Relaxed surfaces of CoTi2O5 (Cmcm)

Miller indices refer to the conventional cell with roughly a = 3.7 Å, b = 9.7 Å, c = 10.1 Å. A slab's termination, or an adsorbate's site, needn't be the most stable one. Unless it was free, the lattice is the bulk crystal's, which may come from another functional.

A (110) slab (8 Co, 40 O and 16 Ti atoms), relaxed in r2SCAN+U:
64
Lattice="5.2204 0 0 0 10.1138 0 0 0 27.3219" pbc="T T F"
O 2.624 0.575 7.413
O 2.633 4.49 7.406
O 1.773 7.59 7.646
Co 1.684 2.523 7.783
O 0.295 1.129 8.07
O 0.303 3.936 8.069
Ti 1.279 5.758 8.085
Ti 1.276 9.408 8.087
O 4.738 6.16 8.583
O 4.731 9.014 8.569
Ti 3.912 0.673 8.784
Ti 3.912 4.392 8.778
Co 3.474 7.586 9.101
O 3.242 2.534 9.188
O 2.266 5.746 9.59
O 2.261 9.426 9.595
O 4.155 0.566 10.796
O 4.154 4.497 10.801
Co 3.042 2.531 11.224
O 3.288 7.583 11.198
Ti 2.557 5.747 11.544
Ti 2.549 9.428 11.542
O 1.722 1.119 11.717
O 1.722 3.938 11.709
O 0.908 6.185 12.156
O 0.905 8.984 12.151
Ti 0.064 0.681 12.321
Ti 0.07 4.383 12.32
O 4.577 2.527 12.635
Co 4.809 7.584 12.625
O 3.686 5.664 13.049
O 3.687 9.51 13.043
O 0.289 0.612 14.287
O 0.292 4.44 14.283
Co 4.387 2.531 14.711
O 4.614 7.587 14.697
Ti 3.899 5.735 15.013
Ti 3.907 9.441 15.007
O 3.07 1.13 15.184
O 3.067 3.929 15.183
O 2.252 6.179 15.619
O 2.249 8.997 15.61
Ti 1.422 0.684 15.791
Ti 1.414 4.361 15.789
O 0.686 2.531 16.143
Co 0.931 7.585 16.107
O 5.044 5.616 16.531
O 5.039 9.55 16.535
O 1.717 0.684 17.737
O 1.715 4.373 17.74
O 0.737 7.586 18.145
Co 0.504 2.529 18.238
Ti 0.065 5.723 18.55
Ti 0.065 9.444 18.55
O 4.464 1.102 18.758
O 4.465 3.956 18.763
Ti 2.701 0.708 19.247
Ti 2.696 4.361 19.244
O 3.671 6.185 19.245
O 3.685 8.992 19.274
Co 2.291 7.604 19.549
O 2.202 2.527 19.684
O 1.346 5.625 19.925
O 1.35 9.544 19.923

A (110) slab with CO added as an adsorbate (1 C, 8 Co, 41 O and 16 Ti atoms), relaxed in r2SCAN+U with the first 18 atoms held:
66
Lattice="5.2204 0 0 0 10.1138 0 0 0 27.3219" pbc="T T F"
O 2.633 0.543 6.156
O 2.641 4.525 6.151
O 1.775 7.589 6.387
Co 1.66 2.527 6.606
O 0.294 1.111 6.802
O 0.3 3.954 6.801
Ti 1.278 5.77 6.832
Ti 1.275 9.401 6.832
O 4.734 6.17 7.332
O 4.732 9.005 7.328
Ti 3.907 0.659 7.517
Ti 3.908 4.408 7.514
O 3.225 2.532 7.923
Co 3.466 7.589 7.851
O 2.254 5.749 8.343
O 2.254 9.425 8.344
O 4.153 0.569 9.538
O 4.153 4.497 9.54
O 3.288 7.587 9.94
Co 3.046 2.531 9.968
Ti 2.558 5.748 10.29
Ti 2.556 9.427 10.29
O 1.724 1.123 10.462
O 1.723 3.939 10.457
O 0.909 6.188 10.898
O 0.907 8.988 10.894
Ti 0.068 0.677 11.063
Ti 0.069 4.387 11.063
O 4.584 2.53 11.382
Co 4.811 7.587 11.364
O 3.688 5.672 11.791
O 3.688 9.503 11.79
O 0.293 0.597 13.032
O 0.294 4.465 13.031
O 4.635 7.587 13.436
Co 4.398 2.53 13.453
Ti 3.924 5.75 13.761
Ti 3.923 9.423 13.76
O 3.086 1.123 13.925
O 3.085 3.936 13.92
O 2.268 6.187 14.369
O 2.264 8.987 14.363
Ti 1.439 0.679 14.52
Ti 1.439 4.378 14.52
O 0.709 2.531 14.859
Co 0.943 7.586 14.91
O 5.057 5.667 15.291
O 5.053 9.504 15.291
O 1.714 0.674 16.456
O 1.72 4.385 16.456
Co 0.511 2.524 16.939
O 0.799 7.587 17.01
Ti 0.072 5.689 17.321
Ti 0.063 9.48 17.322
O 4.451 1.12 17.443
O 4.46 3.934 17.438
Ti 2.69 0.729 17.965
Ti 2.699 4.326 17.964
O 3.671 6.14 18.042
O 3.656 9.024 18.03
O 2.198 2.528 18.409
Co 2.346 7.573 18.353
O 1.3 5.458 18.698
O 1.282 9.728 18.7
C 1.818 7.605 20.3
O 1.435 7.627 21.359

A (110) slab with CO added as an adsorbate (1 C, 8 Co, 41 O and 16 Ti atoms), relaxed in r2SCAN+U with the first 18 atoms held:
66
Lattice="5.2204 0 0 0 10.1138 0 0 0 27.3219" pbc="T T F"
O 2.633 0.543 6.156
O 2.641 4.525 6.151
O 1.775 7.589 6.387
Co 1.66 2.527 6.606
O 0.294 1.111 6.802
O 0.3 3.954 6.801
Ti 1.278 5.77 6.832
Ti 1.275 9.401 6.832
O 4.734 6.17 7.332
O 4.732 9.005 7.328
Ti 3.907 0.659 7.517
Ti 3.908 4.408 7.514
O 3.225 2.532 7.923
Co 3.466 7.589 7.851
O 2.254 5.749 8.343
O 2.254 9.425 8.344
O 4.153 0.569 9.538
O 4.153 4.497 9.54
O 3.287 7.586 9.944
Co 3.044 2.533 9.966
Ti 2.555 5.746 10.29
Ti 2.552 9.428 10.288
O 1.722 1.123 10.455
O 1.72 3.94 10.455
O 0.909 6.188 10.906
O 0.906 8.989 10.9
Ti 0.067 0.682 11.06
Ti 0.068 4.383 11.069
O 4.577 2.532 11.379
Co 4.809 7.588 11.368
O 3.686 5.662 11.794
O 3.686 9.508 11.788
O 0.286 0.618 13.026
O 0.293 4.444 13.039
O 4.612 7.589 13.44
Co 4.388 2.535 13.454
Ti 3.905 5.731 13.755
Ti 3.902 9.44 13.751
O 3.065 1.134 13.915
O 3.071 3.931 13.942
O 2.255 6.18 14.369
O 2.247 8.999 14.351
Ti 1.418 0.696 14.523
Ti 1.421 4.373 14.556
Co 0.929 7.59 14.84
O 0.688 2.529 14.887
O 5.046 5.629 15.276
O 5.035 9.557 15.277
O 1.721 0.674 16.468
O 1.696 4.38 16.506
O 0.746 7.593 16.883
Co 0.515 2.535 16.977
Ti 0.079 5.722 17.287
Ti 0.068 9.466 17.293
O 4.468 1.117 17.5
O 4.451 3.947 17.493
Ti 2.697 0.707 17.975
Ti 2.718 4.359 18.033
O 3.671 6.178 17.986
O 3.679 9.009 18.01
Co 2.311 7.596 18.195
O 2.182 2.509 18.425
O 1.316 5.633 18.675
O 1.337 9.573 18.664
C 3.557 4.325 20.308
O 3.985 4.274 21.344

A (110) slab with CO added as an adsorbate (1 C, 8 Co, 41 O and 16 Ti atoms, net moment 2 μB), relaxed in r2SCAN+U with the first 18 atoms held:
66
Lattice="5.2204 0 0 0 10.1138 0 0 0 27.3219" pbc="T T F"
O 2.633 0.543 6.156
O 2.641 4.525 6.151
O 1.775 7.589 6.387
Co 1.66 2.527 6.606
O 0.294 1.111 6.802
O 0.3 3.954 6.801
Ti 1.278 5.77 6.832
Ti 1.275 9.401 6.832
O 4.734 6.17 7.332
O 4.732 9.005 7.328
Ti 3.907 0.659 7.517
Ti 3.908 4.408 7.514
O 3.225 2.532 7.923
Co 3.466 7.589 7.851
O 2.254 5.749 8.343
O 2.254 9.425 8.344
O 4.153 0.569 9.538
O 4.153 4.497 9.54
O 3.288 7.586 9.942
Co 3.044 2.53 9.968
Ti 2.554 5.75 10.286
Ti 2.555 9.43 10.292
O 1.721 1.122 10.465
O 1.722 3.938 10.453
O 0.906 6.187 10.895
O 0.907 8.99 10.903
Ti 0.063 0.675 11.067
Ti 0.07 4.38 11.06
O 4.579 2.53 11.382
Co 4.811 7.589 11.365
O 3.685 5.669 11.792
O 3.688 9.505 11.789
O 0.273 0.612 13.043
O 0.3 4.456 13.024
O 4.63 7.584 13.437
Co 4.395 2.524 13.457
Ti 3.917 5.761 13.741
Ti 3.907 9.435 13.769
O 3.066 1.129 13.943
O 3.093 3.937 13.919
O 2.236 8.994 14.349
O 2.271 6.195 14.353
Ti 1.419 0.671 14.536
Ti 1.443 4.364 14.511
O 0.699 2.542 14.886
Co 0.939 7.601 14.91
O 5.089 5.649 15.28
O 5.008 9.49 15.293
O 1.767 4.416 16.447
O 1.644 0.641 16.467
Co 0.481 2.496 16.964
O 0.772 7.637 17.012
Ti 0.19 5.775 17.229
O 4.34 1.095 17.371
Ti 5.181 9.476 17.378
O 4.576 3.969 17.577
O 3.755 6.205 17.819
Ti 2.787 4.33 17.931
Ti 2.598 0.714 17.989
O 3.528 8.99 18.13
O 2.196 2.568 18.367
Co 2.456 7.362 18.516
O 1.511 5.625 18.668
O 1.09 9.921 18.756
C 1.591 7.992 20.046
O 1.149 8.171 21.074

A (110) slab with CO added as an adsorbate (1 C, 8 Co, 41 O and 16 Ti atoms), relaxed in r2SCAN+U with the first 18 atoms held:
66
Lattice="5.2204 0 0 0 10.1138 0 0 0 27.3219" pbc="T T F"
O 2.633 0.543 6.156
O 2.641 4.525 6.151
O 1.775 7.589 6.387
Co 1.66 2.527 6.606
O 0.294 1.111 6.802
O 0.3 3.954 6.801
Ti 1.278 5.77 6.832
Ti 1.275 9.401 6.832
O 4.734 6.17 7.332
O 4.732 9.005 7.328
Ti 3.907 0.659 7.517
Ti 3.908 4.408 7.514
O 3.225 2.532 7.923
Co 3.466 7.589 7.851
O 2.254 5.749 8.343
O 2.254 9.425 8.344
O 4.153 0.569 9.538
O 4.153 4.497 9.54
O 3.287 7.588 9.94
Co 3.044 2.532 9.968
Ti 2.556 5.749 10.29
Ti 2.554 9.427 10.289
O 1.722 1.123 10.461
O 1.721 3.94 10.458
O 0.907 6.189 10.897
O 0.905 8.988 10.893
Ti 0.067 0.677 11.063
Ti 0.067 4.387 11.063
O 4.582 2.531 11.382
Co 4.809 7.588 11.364
O 3.685 5.673 11.791
O 3.685 9.502 11.791
O 0.289 0.597 13.03
O 0.289 4.465 13.031
O 4.63 7.588 13.437
Co 4.392 2.531 13.451
Ti 3.917 5.75 13.76
Ti 3.917 9.424 13.759
O 3.08 1.124 13.923
O 3.079 3.937 13.92
O 2.26 6.187 14.366
O 2.259 8.987 14.362
Ti 1.433 0.681 14.52
Ti 1.433 4.38 14.52
O 0.701 2.53 14.857
Co 0.938 7.587 14.91
O 5.049 5.666 15.29
O 5.048 9.508 15.29
O 1.708 0.679 16.457
O 1.708 4.379 16.457
Co 0.501 2.529 16.936
O 0.791 7.586 17.007
Ti 0.058 5.692 17.321
Ti 0.058 9.48 17.319
O 4.447 1.122 17.443
O 4.445 3.937 17.436
Ti 2.686 0.731 17.966
Ti 2.686 4.327 17.965
O 3.656 6.144 18.04
O 3.654 9.027 18.032
O 2.191 2.529 18.413
Co 2.338 7.586 18.354
O 1.281 5.451 18.698
O 1.28 9.72 18.698
C 1.785 7.586 20.296
O 1.353 7.586 21.336

A (110) slab with H2O added as an adsorbate (8 Co, 2 H, 41 O and 16 Ti atoms, net moment 2 μB), relaxed in r2SCAN+U with the first 18 atoms held:
67
Lattice="5.2204 0 0 0 10.1138 0 0 0 27.3219" pbc="T T F"
O 2.633 0.543 6.156
O 2.641 4.525 6.151
O 1.775 7.589 6.387
Co 1.66 2.527 6.606
O 0.294 1.111 6.802
O 0.3 3.954 6.801
Ti 1.278 5.77 6.832
Ti 1.275 9.401 6.832
O 4.734 6.17 7.332
O 4.732 9.005 7.328
Ti 3.907 0.659 7.517
Ti 3.908 4.408 7.514
O 3.225 2.532 7.923
Co 3.466 7.589 7.851
O 2.254 5.749 8.343
O 2.254 9.425 8.344
O 4.153 0.569 9.538
O 4.153 4.497 9.54
O 3.286 7.587 9.941
Co 3.043 2.53 9.968
Ti 2.553 5.747 10.291
Ti 2.554 9.426 10.289
O 1.723 1.121 10.467
O 1.719 3.938 10.459
O 0.904 6.185 10.902
O 0.904 8.986 10.89
Ti 0.068 0.674 11.069
Ti 0.063 4.385 11.063
O 4.581 2.529 11.384
Co 4.808 7.586 11.363
O 3.682 5.668 11.789
O 3.685 9.501 11.792
O 0.294 0.591 13.035
O 0.274 4.459 13.038
O 4.627 7.585 13.433
Co 4.393 2.529 13.455
Ti 3.906 5.744 13.762
Ti 3.925 9.415 13.755
O 3.086 1.119 13.915
O 3.067 3.929 13.931
O 2.239 6.179 14.356
O 2.271 8.977 14.363
Ti 1.447 0.685 14.526
Ti 1.423 4.385 14.521
O 0.703 2.521 14.867
Co 0.935 7.577 14.911
O 5.011 5.675 15.29
O 5.066 9.496 15.301
O 1.798 0.66 16.45
O 1.637 4.4 16.464
Co 0.495 2.598 16.941
O 0.762 7.537 17.015
Ti 5.161 5.714 17.34
Ti 0.17 9.452 17.297
O 4.552 1.136 17.433
O 4.356 3.977 17.431
Ti 2.805 0.779 17.949
O 3.478 6.243 17.915
Ti 2.588 4.386 17.98
Co 2.427 7.889 18.196
O 3.894 9.094 18.226
O 2.205 2.512 18.39
O 1.514 9.565 18.628
O 1.109 5.306 18.762
H 1.565 6.458 19.915
O 2.065 7.268 20.183
H 1.414 7.889 20.524

A (110) slab with H2O added as an adsorbate (8 Co, 2 H, 41 O and 16 Ti atoms), relaxed in r2SCAN+U with the first 18 atoms held:
67
Lattice="5.2204 0 0 0 10.1138 0 0 0 27.3219" pbc="T T F"
O 2.633 0.543 6.156
O 2.641 4.525 6.151
O 1.775 7.589 6.387
Co 1.66 2.527 6.606
O 0.294 1.111 6.802
O 0.3 3.954 6.801
Ti 1.278 5.77 6.832
Ti 1.275 9.401 6.832
O 4.734 6.17 7.332
O 4.732 9.005 7.328
Ti 3.907 0.659 7.517
Ti 3.908 4.408 7.514
O 3.225 2.532 7.923
Co 3.466 7.589 7.851
O 2.254 5.749 8.343
O 2.254 9.425 8.344
O 4.153 0.569 9.538
O 4.153 4.497 9.54
O 3.287 7.588 9.941
Co 3.044 2.532 9.968
Ti 2.556 5.748 10.291
Ti 2.554 9.427 10.29
O 1.723 1.123 10.46
O 1.721 3.94 10.457
O 0.907 6.188 10.898
O 0.905 8.988 10.894
Ti 0.067 0.678 11.063
Ti 0.067 4.386 11.064
O 4.582 2.531 11.381
Co 4.809 7.588 11.366
O 3.686 5.672 11.791
O 3.686 9.504 11.791
O 0.291 0.601 13.03
O 0.289 4.461 13.031
O 4.628 7.587 13.438
Co 4.393 2.531 13.453
Ti 3.916 5.748 13.761
Ti 3.916 9.426 13.759
O 3.08 1.125 13.925
O 3.077 3.936 13.92
O 2.259 6.187 14.367
O 2.258 8.987 14.361
Ti 1.432 0.681 14.521
Ti 1.431 4.38 14.522
O 0.706 2.529 14.861
Co 0.934 7.587 14.905
O 5.047 5.659 15.288
O 5.047 9.516 15.288
O 1.711 0.67 16.462
O 1.708 4.388 16.463
Co 0.507 2.532 16.939
O 0.776 7.586 16.99
Ti 0.059 5.688 17.322
Ti 0.066 9.489 17.317
O 4.446 1.131 17.431
O 4.439 3.931 17.427
Ti 2.693 0.734 17.969
Ti 2.688 4.329 17.97
O 3.669 9.05 18.049
O 3.661 6.128 18.054
Co 2.365 7.594 18.29
O 2.193 2.53 18.417
O 1.264 5.439 18.715
O 1.274 9.726 18.712
H 1.23 6.799 20.27
O 1.802 7.583 20.293
H 1.236 8.372 20.273

A (110) slab with H2O added as an adsorbate (8 Co, 2 H, 41 O and 16 Ti atoms), relaxed in r2SCAN+U with the first 18 atoms held:
67
Lattice="5.2204 0 0 0 10.1138 0 0 0 27.3219" pbc="T T F"
O 2.633 0.543 6.156
O 2.641 4.525 6.151
O 1.775 7.589 6.387
Co 1.66 2.527 6.606
O 0.294 1.111 6.802
O 0.3 3.954 6.801
Ti 1.278 5.77 6.832
Ti 1.275 9.401 6.832
O 4.734 6.17 7.332
O 4.732 9.005 7.328
Ti 3.907 0.659 7.517
Ti 3.908 4.408 7.514
O 3.225 2.532 7.923
Co 3.466 7.589 7.851
O 2.254 5.749 8.343
O 2.254 9.425 8.344
O 4.153 0.569 9.538
O 4.153 4.497 9.54
O 3.287 7.584 9.945
Co 3.043 2.534 9.966
Ti 2.555 5.744 10.291
Ti 2.551 9.427 10.287
O 1.721 1.123 10.452
O 1.718 3.939 10.455
O 0.909 6.187 10.908
O 0.906 8.989 10.902
Ti 0.066 0.683 11.059
Ti 0.067 4.382 11.073
O 4.575 2.534 11.378
Co 4.809 7.586 11.368
O 3.684 5.654 11.797
O 3.688 9.508 11.783
O 0.28 0.627 13.022
O 0.298 4.44 13.044
O 4.607 7.586 13.437
Co 4.388 2.538 13.458
Ti 3.898 9.443 13.744
Ti 3.902 5.726 13.758
O 3.062 1.137 13.909
O 3.07 3.93 13.96
O 2.239 9 14.332
O 2.255 6.179 14.376
Ti 1.416 0.696 14.517
Ti 1.417 4.372 14.573
Co 0.926 7.592 14.824
O 0.69 2.534 14.898
O 5.046 5.617 15.278
O 5.025 9.558 15.265
O 1.716 0.653 16.454
O 1.695 4.388 16.542
O 0.733 7.599 16.857
Co 0.521 2.533 16.987
Ti 0.078 5.739 17.288
Ti 0.064 9.464 17.283
O 4.462 1.115 17.474
O 4.463 3.948 17.536
Ti 2.695 0.699 17.958
O 3.651 6.177 17.963
O 3.685 9.004 18.017
Ti 2.754 4.375 18.051
Co 2.297 7.61 18.185
O 2.171 2.475 18.417
O 1.29 5.717 18.683
O 1.332 9.564 18.656
O 2.826 4.323 20.254
H 2.081 4.948 20.325
H 2.444 3.444 20.388

A (110) slab (8 Co, 40 O and 16 Ti atoms), relaxed in r2SCAN+U with the first 18 atoms held:
64
Lattice="5.2204 0 0 0 10.1138 0 0 0 27.3219" pbc="T T F"
O 2.633 0.543 6.156
O 2.641 4.525 6.151
O 1.775 7.589 6.387
Co 1.66 2.527 6.606
O 0.294 1.111 6.802
O 0.3 3.954 6.801
Ti 1.278 5.77 6.832
Ti 1.275 9.401 6.832
O 4.734 6.17 7.332
O 4.732 9.005 7.328
Ti 3.907 0.659 7.517
Ti 3.908 4.408 7.514
O 3.225 2.532 7.923
Co 3.466 7.589 7.851
O 2.254 5.749 8.343
O 2.254 9.425 8.344
O 4.153 0.569 9.538
O 4.153 4.497 9.54
O 3.287 7.588 9.943
Co 3.043 2.532 9.967
Ti 2.554 5.748 10.291
Ti 2.554 9.427 10.289
O 1.722 1.122 10.457
O 1.72 3.94 10.453
O 0.907 6.188 10.904
O 0.906 8.988 10.898
Ti 0.068 0.679 11.063
Ti 0.067 4.383 11.063
O 4.579 2.531 11.378
Co 4.808 7.588 11.369
O 3.685 5.669 11.792
O 3.687 9.507 11.79
O 0.293 0.612 13.029
O 0.287 4.448 13.03
O 4.617 7.588 13.443
Co 4.388 2.536 13.452
Ti 3.904 5.737 13.76
Ti 3.911 9.44 13.756
O 3.073 1.134 13.922
O 3.064 3.933 13.918
O 2.251 6.182 14.367
O 2.257 8.999 14.361
Ti 1.425 0.693 14.53
Ti 1.418 4.372 14.532
O 0.69 2.53 14.88
Co 0.932 7.593 14.856
O 5.039 5.623 15.282
O 5.046 9.549 15.281
O 1.724 0.686 16.476
O 1.719 4.374 16.478
O 0.752 7.585 16.9
Co 0.512 2.529 16.974
Ti 0.068 5.708 17.307
Ti 0.072 9.461 17.304
O 4.467 1.112 17.495
O 4.462 3.946 17.487
Ti 2.701 0.711 17.988
Ti 2.698 4.346 17.989
O 3.679 6.162 18.025
O 3.679 9.007 18.014
Co 2.318 7.585 18.212
O 2.2 2.529 18.429
O 1.337 5.592 18.669
O 1.34 9.578 18.668
